Relaxed structures from a DFT study of Ti(OiPr)4 adsorbed on Ru(0001), with a quarter layer of O in hcp hollows (2×2)

They can include metastable forms and reference structures, such as a clean host or a free molecule. Learned potentials proposed many of the starting structures, and made any amorphous part.

A slab (C12H28O11Ru112Ti), relaxed in vdW-DF2 with the first 56 atoms held:
164
Lattice="14.7878 0 0 -7.3939 12.8066 0 0 0 32.1222" pbc="T T F"
Ru 4.225 0.61 5.181
Ru 11.619 0.61 5.181
Ru -0.529 1.524 5.181
Ru 6.866 1.524 5.181
Ru 2.113 2.439 5.181
Ru 9.506 2.439 5.181
Ru 4.753 3.354 5.181
Ru 12.147 3.354 5.181
Ru 0 4.269 5.181
Ru 7.394 4.269 5.181
Ru 2.64 5.184 5.181
Ru 10.035 5.184 5.181
Ru -2.113 6.098 5.181
Ru 5.282 6.098 5.181
Ru 0.528 7.013 5.181
Ru 7.922 7.013 5.181
Ru -4.225 7.928 5.181
Ru 3.169 7.928 5.181
Ru -1.584 8.843 5.181
Ru 5.81 8.843 5.181
Ru 1.056 9.757 5.181
Ru 8.45 9.757 5.181
Ru -3.697 10.672 5.181
Ru 3.697 10.672 5.181
Ru -1.056 11.587 5.181
Ru 6.337 11.587 5.181
Ru -5.809 12.502 5.181
Ru 1.584 12.502 5.181
Ru 5.809 0.305 7.384
Ru 13.203 0.305 7.384
Ru 1.056 1.22 7.384
Ru 8.45 1.22 7.384
Ru 3.697 2.135 7.384
Ru 11.09 2.135 7.384
Ru -1.056 3.05 7.384
Ru 6.337 3.05 7.384
Ru 1.584 3.963 7.384
Ru 8.979 3.963 7.384
Ru 4.225 4.878 7.384
Ru 11.619 4.878 7.384
Ru -0.528 5.793 7.384
Ru 6.866 5.793 7.384
Ru 2.113 6.708 7.384
Ru 9.506 6.708 7.384
Ru -2.641 7.623 7.384
Ru 4.753 7.623 7.384
Ru 0 8.537 7.384
Ru 7.394 8.537 7.384
Ru -4.753 9.452 7.384
Ru 2.64 9.452 7.384
Ru -2.113 10.367 7.384
Ru 5.282 10.367 7.384
Ru 0.528 11.282 7.384
Ru 7.922 11.282 7.384
Ru -4.225 12.197 7.384
Ru 3.169 12.197 7.384
Ru 4.223 0.608 9.546
Ru 9.506 2.438 9.546
Ru -0.003 4.264 9.545
Ru 5.279 6.1 9.544
Ru 1.058 9.757 9.545
Ru 6.334 11.586 9.546
Ru 11.636 0.632 9.616
Ru -0.565 1.529 9.616
Ru 6.878 1.492 9.613
Ru 2.129 2.465 9.611
Ru 12.156 3.32 9.618
Ru 4.72 3.362 9.609
Ru 7.413 4.293 9.611
Ru 2.651 5.149 9.604
Ru 9.999 5.189 9.615
Ru -2.097 6.118 9.616
Ru 0.498 7.003 9.585
Ru 7.928 6.979 9.611
Ru -4.226 7.925 9.553
Ru 3.189 7.96 9.604
Ru -1.593 8.824 9.61
Ru 5.775 8.853 9.617
Ru 8.47 9.783 9.614
Ru 3.7 10.639 9.614
Ru -3.703 10.671 9.632
Ru -1.049 11.596 9.621
Ru -5.802 12.469 9.612
Ru 1.554 12.507 9.614
Ru 1.053 1.22 11.675
Ru 6.336 3.051 11.673
Ru 11.614 4.873 11.683
Ru 2.12 6.714 11.667
Ru -0.047 8.447 11.707
Ru 7.39 8.537 11.675
Ru 3.162 12.186 11.681
Ru 5.921 0.306 11.774
Ru 13.165 0.401 11.789
Ru 8.387 1.137 11.785
Ru 11.194 2.111 11.791
Ru 3.655 2.255 11.772
Ru -1.128 2.967 11.79
Ru 1.682 3.943 11.78
Ru 8.94 4.06 11.785
Ru 4.162 4.802 11.773
Ru 6.969 5.774 11.785
Ru -0.554 5.883 11.763
Ru 9.425 6.625 11.78
Ru -2.534 7.583 11.794
Ru 4.718 7.732 11.777
Ru 2.714 9.443 11.802
Ru -4.802 9.547 11.775
Ru 5.199 10.29 11.792
Ru -2.061 10.356 11.786
Ru 8.025 11.261 11.783
Ru 0.503 11.383 11.788
Ru -4.305 12.13 11.77
O 4.224 0.647 12.871
O 9.501 2.437 12.913
O -0.007 4.277 12.918
O 5.276 6.111 12.906
O -4.237 7.924 12.889
O 6.332 11.578 12.91
O 0.929 9.719 13.064
H 2.465 6.851 13.831
O -1.732 10.29 13.944
H -3.484 11.369 14.136
H -3.06 5.594 14.368
Ti -0.214 8.998 14.77
C -2.714 10.999 14.817
H -1.459 12.783 14.811
C 2.329 7.016 14.939
O -1.552 7.726 15.041
H 3.704 8.703 14.992
H 1.257 5.127 15.13
O 1.194 7.842 15.095
H 4.479 7.125 15.236
H -3.845 9.196 15.282
H 3 5.014 15.429
C -2.968 5.794 15.442
H -0.812 5.826 15.374
C 3.592 7.722 15.459
H 2.445 10.998 15.478
C -2.07 12.21 15.51
C 2.112 5.635 15.578
H 10.987 6.439 15.734
C -1.621 6.464 15.75
C -3.41 10.049 15.803
H 4.532 0.062 15.879
H 11.738 4.841 15.971
O 0.05 10.049 16.248
H -4.212 10.605 16.299
H -1.447 11.899 16.346
H 1.54 12.304 16.267
C 2.086 11.373 16.441
H 3.515 7.856 16.541
H -2.722 9.684 16.566
H 1.938 5.748 16.651
C 1.175 10.337 17.119
H 2.953 11.589 17.07
C -1.423 6.696 17.258
H 1.726 9.398 17.252
H -0.462 7.179 17.45
H -2.218 7.333 17.653
H -1.444 5.742 17.793
H 0.08 11.743 18.366
C 0.633 10.807 18.475
H -0.035 10.056 18.899
H 1.458 10.972 19.173
